Relaxed structures from a DFT study of interstitial H in amorphous InGaZnO4 (cooled at 270 K/ps)

They can include metastable forms and reference structures, such as a clean host or a free molecule. Learned potentials proposed many of the starting structures, and made any amorphous part.

A periodic cell (Ga24HIn24O96Zn24, charge -1), relaxed in HSE06:
169
Lattice="12.9055 0 0 0 12.9055 0 0 0 12.9055" pbc="T T T"
O 6.101 9.549 0.102
O 0.425 0.987 0.32
Ga 3.901 2.802 0.31
O 10.123 2.202 0.618
O 10.577 5.577 0.624
O 3.022 9.906 0.59
In 3.833 6.243 0.759
In 0.42 7.036 0.764
Zn 1.468 11.266 0.801
O 5.463 12.497 0.845
O 12.873 10.112 0.86
O 7.94 4.048 0.975
O 0.97 4.985 0.99
In 9.834 7.437 1.108
O 8.363 11.554 1.26
Zn 9.82 4.004 1.425
O 5.366 2.796 1.53
In 9.648 0.415 1.558
O 8.331 8.747 1.638
O 2.824 2.33 1.879
Ga 1.17 1.331 1.982
O 11.71 7.627 2.135
O 4.488 7.843 2.082
In 6.316 8.857 2.118
Ga 2.997 8.972 2.181
Ga 6.766 3.763 2.259
O 1.702 12.495 2.279
O 1.626 7.785 2.367
Zn 6.681 12.213 2.386
O 3.6 5.266 2.574
Zn 12.293 9.515 2.557
In 1.768 4.264 2.797
O 9.218 6.203 2.799
Zn 8.83 10.398 2.763
H 10.05 3.448 2.922
O 0.395 2.651 2.994
O 8.218 0.378 3.115
O 11.129 0.653 3.137
In 4.569 1.911 3.201
O 6.383 5.24 3.317
Zn 11.037 6.177 3.424
O 6.921 10.428 3.393
O 3.483 10.083 3.547
O 10.62 10.488 3.626
O 4.867 12.837 3.692
O 6.817 2.633 3.822
In 11.347 2.676 3.936
In 4.598 6.545 3.891
In 2.887 12.002 3.865
Ga 7.869 6.385 4.002
O 6.412 7.711 3.967
O 0.409 9.407 4.19
Ga 11.042 12.213 4.349
In 1.103 7.446 4.367
O 11.57 4.681 4.541
Ga 8.125 1.466 4.566
O 1.588 5.429 4.563
O 2.347 0.902 4.737
O 4.259 3.108 4.819
O 8.819 7.783 5.024
O 11.888 7.275 5.053
O 3.153 7.824 5.071
O 12.789 12.099 5.055
O 9.471 2.54 5.229
In 10.447 9.002 5.247
In 6.095 4.054 5.285
In 6.985 9.274 5.312
Zn 5.608 12.23 5.396
Ga 3.56 9.575 5.515
O 7.823 5.291 5.585
Ga 0.843 0.585 5.728
Ga 0.376 10.415 5.699
O 12.652 2.106 5.842
O 4.801 5.663 5.832
O 5.204 10.384 5.792
O 10.135 12.855 5.783
O 7.226 0.363 5.853
O 8.718 10.235 5.892
O 2.191 10.79 5.878
Zn 2.837 5.204 6.034
Ga 11.663 5.719 6.041
Zn 3.398 1.972 6.086
O 11.798 9.791 6.621
Zn 8.374 6.86 6.779
O 4.683 0.543 6.92
Zn 10.965 1.288 6.908
O 6.857 2.926 6.934
In 8.934 3.898 6.85
Ga 0.577 3.338 6.975
O 2.426 3.454 7
O 6.617 7.977 6.98
In 8.745 11.934 6.979
O 0.13 5.09 7.105
O 10.155 5.79 7.061
O 1.834 0.522 7.313
Ga 6.448 1.163 7.525
In 4.885 7.02 7.538
O 3.032 6.16 7.833
O 3.71 8.852 7.765
O 10.162 2.655 7.947
O 12.223 0.216 8.018
Ga 3.442 0.041 8.19
O 8.896 8.15 8.238
Zn 10.578 9.54 8.219
O 7.431 12.703 8.381
O 7.922 4.936 8.502
Zn 2.162 7.914 8.461
O 0.392 7.402 8.603
O 9.912 11.271 8.567
O 0.201 2.794 8.701
Ga 0.807 1.091 8.758
Zn 2.933 4.44 8.786
Ga 7.192 8.535 8.837
Zn 6.457 3.69 8.924
Ga 0.267 5.638 8.944
Zn 10.323 6.684 8.858
O 6.264 10.23 8.88
O 3.245 11.358 9.049
Ga 4.435 9.927 9.083
O 5.982 1.802 9.215
O 3.058 1.339 9.415
O 11.504 5.166 9.501
O 5.784 7.437 9.47
O 11.027 8.384 9.633
In 11.15 2.974 9.728
O 4.552 4.017 9.673
In 11.355 12.219 9.661
Ga 7.014 11.675 9.851
O 1.578 4.986 10.031
Ga 4.468 2.187 10.172
O 1.723 9.089 10.248
O 0.766 0.216 10.349
Ga 8.392 5.001 10.284
Zn 12.783 8.291 10.383
In 1.517 11.118 10.389
O 10.806 1.067 10.62
O 12.362 10.741 10.712
O 9.395 6.425 10.771
Zn 9.55 8.361 10.85
O 7.588 8.778 10.843
O 4.418 9.426 10.922
O 9.589 3.752 10.977
O 6.927 4.199 11.009
O 8.404 11.466 11.006
O 5.654 12.167 11.029
Zn 5.231 5.044 11.293
Ga 5.877 8.204 11.339
Zn 9.312 0.183 11.598
O 12.328 3.469 11.601
In 11.133 5.313 11.609
O 12.459 6.966 11.808
Zn 2.788 8.637 11.785
Ga 1.66 0.813 11.865
O 4.929 1.89 11.924
O 2.424 2.428 11.953
In 1.385 4.257 11.958
O 2.478 12.031 12.086
Ga 6.134 0.561 12.319
O 7.817 1.152 12.335
Zn 8.172 3.03 12.251
O 5.354 6.735 12.26
Zn 11.645 1.706 12.483
O 3.719 4.508 12.529
In 4.572 11.025 12.523
O 10.055 9.131 12.57
In 8.162 10.162 12.638
Zn 11.46 10.648 12.555
O 2.292 7.104 12.654
O 10.681 12.395 12.86

A periodic cell (Ga24HIn24O96Zn24, charge +1), relaxed in r2SCAN:
169
Lattice="12.9055 0 0 0 12.9055 0 0 0 12.9055" pbc="T T T"
Zn 11.764 1.96 0.063
O 6.147 9.577 0.066
Zn 11.015 11.165 0.152
Ga 3.96 2.792 0.333
O 0.537 0.967 0.357
In 10.241 7.723 0.409
O 2.984 9.876 0.569
Zn 1.437 11.285 0.73
In 3.787 6.25 0.759
In 0.509 7.021 0.781
O 10.702 5.688 0.911
O 12.641 10.463 0.853
O 5.559 12.408 0.892
O 7.817 4.068 0.997
O 0.954 4.953 1.007
O 9.182 11.365 1.115
Zn 9.611 4.245 1.469
O 8.541 8.554 1.456
In 9.539 0.574 1.606
O 10.523 2.57 1.615
O 5.386 2.703 1.58
O 2.875 2.328 1.904
Ga 1.312 1.244 2.006
O 4.562 7.81 2.022
O 11.748 7.814 1.997
In 6.485 8.675 1.967
Ga 3.108 9 2.193
Ga 6.704 3.717 2.34
O 1.786 7.722 2.314
O 1.861 12.417 2.256
Zn 12.315 9.649 2.542
O 3.599 5.225 2.568
Zn 6.472 12.139 2.615
Zn 8.997 10.221 2.657
In 1.771 4.215 2.832
O 0.468 2.543 2.991
Zn 11.185 6.184 2.979
O 8.075 0.319 3.051
O 11.102 0.487 3.118
O 9.232 5.405 3.238
O 7.084 10.33 3.186
In 4.525 1.871 3.273
O 6.344 5.21 3.374
O 3.667 10.04 3.563
In 11.367 2.551 3.69
O 10.703 10.382 3.685
O 4.918 12.798 3.772
O 6.772 2.601 3.895
H 9.496 4.763 3.926
In 4.577 6.534 3.877
O 6.439 7.686 3.913
In 2.928 11.915 3.924
O 0.611 9.458 4.04
Ga 7.784 6.309 4.102
O 11.58 4.623 4.173
In 1.173 7.458 4.318
Ga 11.042 12.121 4.389
Ga 8.127 1.413 4.54
O 1.559 5.414 4.586
O 2.4 0.863 4.763
O 11.944 7.22 4.833
O 9.483 2.644 4.914
O 4.19 3.107 4.868
O 8.843 7.684 4.92
O 12.819 12.085 5.046
O 3.201 7.81 5.086
In 7.005 9.301 5.193
In 10.498 8.884 5.263
In 6.027 4.002 5.372
Ga 3.648 9.545 5.599
Ga 0.503 10.406 5.589
Zn 5.584 12.299 5.562
Ga 0.863 0.58 5.738
O 7.706 5.304 5.719
Ga 11.717 5.61 5.742
O 10.057 12.873 5.736
O 12.67 2.094 5.8
O 4.758 5.645 5.834
O 8.775 10.144 5.825
O 5.285 10.419 5.787
O 2.297 10.825 5.84
O 7.258 0.385 5.882
Zn 2.793 5.184 6.066
Zn 3.359 1.974 6.161
O 12.006 9.668 6.512
Zn 10.96 1.31 6.801
In 8.956 3.945 6.82
O 10.219 5.795 6.809
Zn 8.325 6.894 6.779
O 6.586 8.043 6.911
O 4.735 0.61 7.013
O 6.936 2.964 7.004
Ga 0.535 3.293 6.996
O 0.03 5.038 7.041
In 8.777 11.812 6.988
O 2.39 3.456 7.062
O 1.847 0.587 7.37
In 4.853 7.021 7.481
Ga 6.549 1.199 7.594
O 3.676 8.874 7.687
O 10.277 2.761 7.784
O 12.169 0.17 7.864
O 3.011 6.146 7.867
Ga 3.457 0.087 8.255
Zn 11.372 9.687 8.32
O 8.728 7.792 8.45
O 7.511 12.699 8.384
Zn 2.166 7.879 8.508
O 9.907 10.978 8.508
Zn 10.433 6.631 8.57
O 0.399 7.329 8.629
Ga 0.647 1.039 8.735
O 0.122 2.777 8.738
O 8.165 4.928 8.664
Zn 2.937 4.419 8.828
Ga 7.101 8.557 8.778
O 6.24 10.294 8.842
Ga 0.208 5.562 8.902
Zn 6.619 3.752 9.01
Ga 4.425 9.916 9.044
O 3.236 11.34 8.979
O 6.181 1.852 9.318
O 5.664 7.515 9.434
O 11.051 8.212 9.473
In 11.188 12.234 9.52
O 3.175 1.284 9.579
O 11.422 5.187 9.586
In 11.04 3.008 9.723
O 4.599 4.015 9.663
O 12.432 10.612 9.833
Ga 6.988 11.724 9.851
O 1.506 4.912 10.029
O 10.424 1.083 10.162
Ga 4.605 2.181 10.211
In 1.496 11.089 10.217
O 1.712 9.015 10.27
O 0.668 0.217 10.357
Zn 12.756 8.234 10.398
Ga 8.482 5.211 10.467
Zn 9.461 8.415 10.476
O 7.541 8.876 10.773
O 4.399 9.485 10.91
O 6.919 4.395 11.028
O 8.362 11.679 11.059
O 5.67 12.257 11.072
O 9.567 3.802 11.176
Zn 5.141 5.141 11.222
O 9.375 6.567 11.35
Ga 5.851 8.258 11.313
Zn 9.243 0.456 11.491
O 12.3 3.434 11.738
Ga 1.684 0.792 11.801
In 11.154 5.26 11.774
Zn 2.803 8.617 11.788
O 5.121 1.979 11.976
O 2.508 2.383 11.977
In 1.46 4.209 11.982
O 12.184 7.164 12.002
O 2.458 11.977 11.994
O 10.13 9.465 12.148
Zn 7.829 3.148 12.213
O 5.286 6.795 12.219
Ga 6.22 0.562 12.436
O 3.729 4.498 12.537
O 2.248 6.998 12.504
In 8.167 10.189 12.524
In 4.532 11.055 12.496
O 7.908 1.26 12.674
O 10.74 0.233 12.794

A periodic cell (Ga24HIn24O96Zn24, charge +1), relaxed in HSE06:
169
Lattice="12.9055 0 0 0 12.9055 0 0 0 12.9055" pbc="T T T"
Zn 11.745 1.974 0.086
O 6.162 9.575 0.081
Zn 11.007 11.165 0.167
Ga 3.953 2.783 0.348
O 0.514 0.983 0.39
In 10.229 7.703 0.422
O 3.002 9.903 0.582
Zn 1.435 11.29 0.747
In 3.799 6.257 0.758
In 0.525 7.018 0.766
O 10.68 5.683 0.898
O 12.634 10.477 0.869
O 5.572 12.405 0.873
O 7.817 4.032 1.005
O 0.972 4.965 0.99
O 9.172 11.353 1.107
Zn 9.6 4.25 1.493
O 8.538 8.528 1.473
In 9.532 0.565 1.607
O 10.503 2.566 1.638
O 5.381 2.704 1.592
O 2.88 2.329 1.931
Ga 1.303 1.259 2.037
O 4.564 7.829 2.034
O 11.759 7.8 1.964
In 6.493 8.669 1.973
Ga 3.108 9.01 2.197
Ga 6.699 3.72 2.346
O 1.776 7.744 2.302
O 1.858 12.438 2.255
Zn 12.302 9.629 2.542
O 3.595 5.252 2.565
Zn 8.978 10.209 2.646
Zn 6.446 12.13 2.616
In 1.779 4.228 2.806
O 0.445 2.6 2.936
O 8.052 0.337 3.028
Zn 11.181 6.205 2.98
O 11.077 0.482 3.131
O 9.221 5.438 3.236
O 7.068 10.32 3.193
In 4.547 1.863 3.271
O 6.34 5.204 3.382
O 3.583 10.084 3.57
In 11.376 2.546 3.689
O 10.675 10.366 3.692
O 4.86 12.794 3.783
O 6.782 2.612 3.901
H 9.566 4.839 3.921
In 4.587 6.533 3.874
O 6.443 7.678 3.914
O 0.587 9.421 4.045
In 2.832 11.952 3.973
Ga 7.775 6.299 4.125
O 11.503 4.619 4.187
In 1.167 7.442 4.291
Ga 11.037 12.104 4.389
Ga 8.121 1.409 4.534
O 1.552 5.413 4.557
O 2.203 0.82 4.82
O 11.918 7.209 4.799
O 4.209 3.032 4.897
O 9.504 2.582 4.97
O 8.829 7.677 4.952
O 3.201 7.805 5.059
O 12.786 12.026 5.066
In 6.999 9.278 5.21
In 10.468 8.885 5.268
In 6.014 3.984 5.384
Ga 3.626 9.552 5.529
Ga 0.472 10.351 5.594
Zn 5.579 12.276 5.553
O 12.641 2.144 5.731
O 7.699 5.28 5.726
Ga 11.674 5.628 5.738
O 4.757 5.638 5.82
O 5.272 10.384 5.762
O 10.093 12.845 5.764
O 7.27 0.365 5.866
O 8.746 10.135 5.857
O 2.256 10.777 5.869
Ga 0.708 0.507 5.95
Zn 3.243 1.924 6.117
Zn 2.788 5.188 6.051
O 11.986 9.592 6.512
Zn 10.926 1.412 6.697
In 8.934 3.945 6.85
O 10.203 5.801 6.836
Zn 8.326 6.875 6.806
Ga 0.501 3.329 6.924
O 6.587 8.016 6.928
O 4.779 0.57 7.011
O 6.932 2.949 7.006
O 2.353 3.476 7.033
O 0.002 5.067 7.019
In 8.767 11.825 6.976
O 1.988 0.633 7.381
In 4.842 7.032 7.472
Ga 6.542 1.187 7.585
O 12.424 0.375 7.697
O 3.669 8.857 7.728
O 10.252 2.767 7.813
O 3.021 6.141 7.851
Ga 3.549 0.077 8.277
Zn 11.368 9.727 8.334
O 10.019 11.135 8.445
O 7.492 12.684 8.376
O 8.739 7.801 8.472
Zn 2.164 7.867 8.528
Zn 10.476 6.662 8.585
O 0.153 2.866 8.71
O 8.132 4.92 8.665
O 0.418 7.27 8.677
Ga 0.919 1.222 8.79
Zn 2.944 4.426 8.808
Ga 7.099 8.529 8.798
Ga 0.22 5.499 8.907
O 6.25 10.266 8.855
Zn 6.597 3.731 9.021
O 3.3 11.353 9.02
Ga 4.442 9.885 9.063
O 6.129 1.833 9.306
In 11.391 12.387 9.301
O 5.651 7.51 9.439
O 3.143 1.33 9.541
O 11.072 8.256 9.49
O 11.428 5.181 9.591
In 11.059 3.013 9.723
O 4.59 4.016 9.679
O 12.529 10.732 9.65
Ga 6.976 11.713 9.845
O 1.53 4.897 10.048
O 10.522 1.075 10.149
Ga 4.581 2.197 10.229
In 1.537 11.116 10.194
O 0.688 0.287 10.33
O 1.688 9.043 10.302
Zn 12.78 8.169 10.404
Ga 8.485 5.186 10.458
Zn 9.465 8.387 10.494
O 7.536 8.843 10.791
O 4.409 9.474 10.932
O 6.929 4.37 11.031
O 8.339 11.645 11.05
O 5.657 12.243 11.064
O 9.581 3.791 11.16
Zn 5.157 5.121 11.252
O 9.382 6.538 11.332
Ga 5.85 8.241 11.324
Zn 9.299 0.384 11.434
O 12.302 3.443 11.746
Ga 1.641 0.785 11.848
In 11.149 5.251 11.775
Zn 2.788 8.655 11.809
O 5.091 1.953 11.983
O 2.493 2.367 12
In 1.462 4.193 11.986
O 12.195 7.126 12.005
O 2.424 11.979 11.989
Zn 7.859 3.127 12.213
O 5.309 6.782 12.245
O 10.117 9.432 12.171
Ga 6.228 0.552 12.409
O 2.273 7.025 12.524
In 8.167 10.175 12.518
In 4.553 11.046 12.504
O 7.921 1.23 12.59
O 3.73 4.489 12.558
O 10.723 0.237 12.811

A periodic cell (Ga24HIn24O96Zn24, charge +1), relaxed in r2SCAN:
169
Lattice="12.9055 0 0 0 12.9055 0 0 0 12.9055" pbc="T T T"
O 10.782 0.246 0.09
O 0.769 0.787 0.119
O 6.164 9.591 0.059
Zn 11.009 11.112 0.227
Ga 4.006 2.83 0.367
In 10.222 7.655 0.449
O 2.979 9.909 0.584
Zn 1.44 11.448 0.643
O 10.785 5.614 0.829
In 3.79 6.281 0.765
In 0.501 7 0.771
O 12.694 10.506 0.846
O 7.642 4.133 0.948
O 0.994 4.946 0.956
O 5.526 12.421 0.964
O 9.157 11.39 1.106
O 8.533 8.632 1.375
Zn 9.336 4.656 1.532
In 9.518 0.572 1.714
O 5.371 2.592 1.667
Ga 1.245 1.285 1.835
O 2.821 2.372 1.879
In 6.502 8.628 1.944
O 4.559 7.821 2.042
O 11.764 7.801 1.987
Ga 3.09 9.003 2.184
O 9.799 2.774 2.286
O 1.781 7.706 2.312
O 1.828 12.493 2.265
Ga 6.662 3.676 2.375
Zn 12.353 9.634 2.506
O 3.591 5.227 2.569
Zn 8.959 10.26 2.675
Zn 6.43 12.106 2.686
In 1.742 4.234 2.803
O 0.389 2.562 2.857
O 9.189 5.971 2.926
H 9.102 2.854 2.962
O 11.139 0.565 3.135
Zn 11.076 6.281 3.134
O 8.094 0.193 3.171
O 7.043 10.291 3.17
In 4.36 1.798 3.278
O 6.336 5.164 3.417
O 3.624 10.034 3.574
O 10.721 10.396 3.637
In 11.411 2.6 3.847
O 4.871 12.77 3.821
O 7.018 2.627 3.921
In 4.608 6.505 3.886
O 6.471 7.648 3.902
In 2.863 11.899 3.914
O 0.616 9.455 4.035
Ga 7.875 6.308 4.093
O 11.593 4.647 4.214
In 1.175 7.444 4.315
Ga 11.043 12.13 4.352
O 1.567 5.389 4.593
Ga 8.184 1.3 4.661
O 2.447 0.878 4.831
O 4.276 3.063 4.864
O 11.956 7.232 4.883
O 8.837 7.693 5.084
O 3.199 7.79 5.1
O 12.806 12.104 5.061
O 9.57 2.499 5.177
In 6.982 9.261 5.181
In 6.091 3.993 5.348
In 10.471 8.917 5.259
Ga 3.627 9.536 5.585
Ga 0.487 10.408 5.577
Zn 5.485 12.285 5.632
O 9.946 12.823 5.643
Ga 0.88 0.591 5.725
O 7.754 5.291 5.713
O 8.733 10.21 5.663
O 12.654 2.078 5.823
Ga 11.741 5.604 5.779
O 5.263 10.395 5.799
O 2.279 10.83 5.841
O 4.776 5.622 5.857
O 7.169 0.35 5.953
Zn 2.808 5.187 6.074
Zn 3.453 1.992 6.2
O 11.983 9.696 6.497
Zn 10.774 1.336 6.727
In 8.962 3.934 6.837
Zn 8.297 6.848 6.843
O 10.263 5.721 6.866
O 6.585 8.058 6.935
In 8.703 11.767 6.937
O 6.897 2.959 7.037
Ga 0.582 3.24 7.041
O 4.662 0.61 7.121
O 2.431 3.417 7.089
O 0.074 4.989 7.055
O 1.664 0.517 7.462
In 4.864 7.027 7.493
Ga 6.553 1.193 7.652
O 3.685 8.874 7.711
O 11.775 0.089 7.91
O 10.012 2.587 7.949
O 3.022 6.146 7.874
Ga 3.316 0.089 8.308
Zn 11.402 9.66 8.313
O 9.738 10.761 8.429
O 7.633 12.756 8.441
O 8.721 7.771 8.496
Zn 2.173 7.893 8.51
O 8.148 4.97 8.645
Zn 10.437 6.634 8.573
O 0.413 7.317 8.606
Ga 0.291 0.867 8.709
O 0.029 2.671 8.706
Zn 2.976 4.441 8.839
Ga 7.115 8.594 8.779
O 6.264 10.35 8.842
Ga 0.213 5.554 8.889
Zn 6.619 3.764 8.986
Ga 4.434 9.956 9.044
O 3.165 11.309 8.958
O 6.217 1.846 9.367
O 5.693 7.54 9.45
O 11.069 8.197 9.479
O 11.429 5.171 9.576
In 10.78 12.093 9.567
In 11 3.009 9.695
O 4.612 4 9.687
O 3.265 1.139 9.806
O 12.316 10.69 9.801
Ga 7.136 11.714 9.874
O 1.502 4.867 9.998
In 1.403 11.06 10.199
O 0.735 0.203 10.332
Ga 4.673 2.199 10.274
O 1.657 9.011 10.289
Ga 8.482 5.221 10.447
Zn 12.76 8.155 10.412
O 10.782 1.052 10.502
Zn 9.476 8.393 10.49
O 7.559 8.953 10.771
O 4.401 9.504 10.901
O 6.93 4.381 10.998
O 8.664 11.693 10.962
O 9.553 3.781 11.15
O 5.917 12.195 11.194
Zn 5.194 5.168 11.257
Ga 5.862 8.293 11.313
O 9.368 6.553 11.358
Ga 2.062 0.789 11.504
O 12.35 3.353 11.642
Zn 9.311 0.506 11.656
In 11.177 5.191 11.754
Zn 2.785 8.679 11.811
O 2.604 11.929 11.893
O 5.187 1.973 12.035
O 2.605 2.446 11.976
In 1.464 4.191 11.956
O 12.215 7.093 11.97
Zn 12.053 1.474 12.19
Zn 7.842 3.165 12.221
O 5.325 6.833 12.241
O 10.176 9.425 12.175
O 2.262 7.032 12.501
In 8.21 10.177 12.518
In 4.571 11.044 12.513
Ga 6.262 0.565 12.552
O 3.819 4.528 12.568
O 7.955 1.278 12.779

A periodic cell (Ga24HIn24O96Zn24, charge +1), relaxed in HSE06:
169
Lattice="12.9055 0 0 0 12.9055 0 0 0 12.9055" pbc="T T T"
O 10.759 0.233 0.073
O 0.745 0.801 0.122
O 6.151 9.58 0.07
Zn 10.997 11.084 0.235
Ga 4.004 2.828 0.383
In 10.193 7.633 0.472
O 2.982 9.924 0.592
Zn 1.429 11.439 0.662
O 10.745 5.611 0.804
In 3.804 6.276 0.762
In 0.499 6.989 0.767
O 0.984 4.942 0.939
O 12.68 10.509 0.875
O 5.553 12.395 0.935
O 7.638 4.095 0.954
O 9.165 11.368 1.114
O 8.508 8.614 1.385
Zn 9.321 4.646 1.549
In 9.522 0.548 1.706
O 5.34 2.594 1.711
Ga 1.228 1.297 1.834
O 2.8 2.383 1.892
O 4.553 7.824 2.048
O 11.752 7.779 1.973
In 6.487 8.646 1.963
Ga 3.079 8.992 2.176
O 9.791 2.756 2.285
O 1.743 7.731 2.315
O 1.828 12.514 2.261
Ga 6.649 3.673 2.381
Zn 12.343 9.604 2.52
O 3.568 5.253 2.567
Zn 8.953 10.246 2.675
Zn 6.432 12.116 2.676
O 0.364 2.586 2.828
In 1.726 4.249 2.782
H 9.07 2.821 2.93
O 9.175 5.981 2.92
O 11.12 0.564 3.147
O 8.096 0.215 3.16
Zn 11.054 6.292 3.156
O 7.044 10.293 3.188
In 4.307 1.793 3.293
O 6.325 5.169 3.415
O 3.581 10.045 3.561
O 10.7 10.395 3.669
In 11.399 2.612 3.827
O 4.853 12.773 3.811
O 7.089 2.675 3.923
In 4.612 6.505 3.879
O 6.468 7.654 3.905
In 2.846 11.909 3.907
Ga 7.868 6.311 4.093
O 0.591 9.435 4.059
O 11.569 4.649 4.227
In 1.169 7.439 4.312
Ga 11.045 12.132 4.366
O 1.565 5.393 4.571
Ga 8.192 1.313 4.655
O 2.43 0.877 4.814
O 4.327 3.017 4.893
O 11.943 7.236 4.884
O 8.84 7.702 5.072
O 3.195 7.794 5.08
O 12.815 12.105 5.058
O 9.6 2.476 5.195
In 6.979 9.254 5.199
In 6.107 3.997 5.345
In 10.456 8.933 5.281
Ga 3.615 9.545 5.54
Ga 0.473 10.405 5.581
Zn 5.502 12.285 5.616
Ga 0.875 0.589 5.746
O 7.767 5.286 5.705
O 9.979 12.796 5.687
O 12.691 2.107 5.791
O 4.781 5.627 5.839
Ga 11.716 5.619 5.782
O 8.71 10.181 5.759
O 5.255 10.386 5.771
O 2.266 10.826 5.826
O 7.189 0.357 5.943
Zn 2.817 5.197 6.059
Zn 3.432 1.978 6.211
O 11.97 9.695 6.505
Zn 10.805 1.373 6.692
Zn 8.309 6.853 6.835
In 8.96 3.934 6.853
O 10.251 5.724 6.88
O 6.58 8.04 6.94
O 6.911 2.96 7.031
Ga 0.588 3.289 6.988
O 0.066 5.024 7.041
In 8.703 11.781 6.965
O 4.692 0.606 7.119
O 2.431 3.446 7.067
O 1.779 0.59 7.438
In 4.853 7.039 7.474
Ga 6.551 1.196 7.643
O 3.673 8.864 7.719
O 11.97 0.205 7.827
O 10.034 2.594 7.947
O 3.034 6.144 7.864
Ga 3.388 0.086 8.333
Zn 11.387 9.677 8.331
O 7.561 12.715 8.431
O 8.73 7.796 8.484
Zn 2.174 7.874 8.527
O 9.827 10.912 8.462
O 8.148 4.964 8.648
Zn 10.437 6.639 8.596
O 0.419 7.288 8.638
Ga 0.453 0.99 8.695
O 0.063 2.759 8.684
Zn 2.984 4.45 8.838
Ga 7.104 8.556 8.798
Ga 0.218 5.525 8.898
O 6.253 10.306 8.865
Zn 6.615 3.762 8.989
O 3.197 11.308 8.959
Ga 4.432 9.919 9.053
O 6.215 1.851 9.358
O 5.666 7.524 9.442
In 11.011 12.213 9.445
O 11.073 8.216 9.488
O 11.432 5.164 9.576
In 11.009 3.014 9.689
O 4.61 3.991 9.697
O 12.393 10.721 9.746
O 3.274 1.147 9.813
Ga 7.059 11.704 9.883
O 1.517 4.869 10.016
In 1.45 11.068 10.182
O 0.756 0.232 10.303
Ga 4.687 2.196 10.287
O 1.66 9.02 10.299
Ga 8.488 5.194 10.447
Zn 12.771 8.128 10.414
O 10.774 1.054 10.485
Zn 9.477 8.379 10.509
O 7.545 8.887 10.788
O 4.399 9.487 10.912
O 6.941 4.364 11.001
O 8.493 11.64 11.041
O 9.567 3.77 11.14
O 5.791 12.229 11.145
Zn 5.204 5.141 11.275
O 9.378 6.53 11.334
Ga 5.848 8.27 11.316
Ga 2.045 0.783 11.532
Zn 9.304 0.395 11.614
O 12.344 3.356 11.636
In 11.172 5.191 11.747
Zn 2.772 8.69 11.825
O 2.574 11.922 11.895
O 2.595 2.434 12.003
In 1.456 4.17 11.955
O 12.238 7.058 11.968
O 5.185 1.979 12.053
Zn 12.021 1.486 12.204
Zn 7.856 3.138 12.221
O 5.326 6.814 12.248
O 10.154 9.386 12.204
Ga 6.257 0.545 12.514
O 2.275 7.052 12.545
In 8.191 10.138 12.537
In 4.568 11.036 12.51
O 3.817 4.519 12.584
O 7.951 1.244 12.722
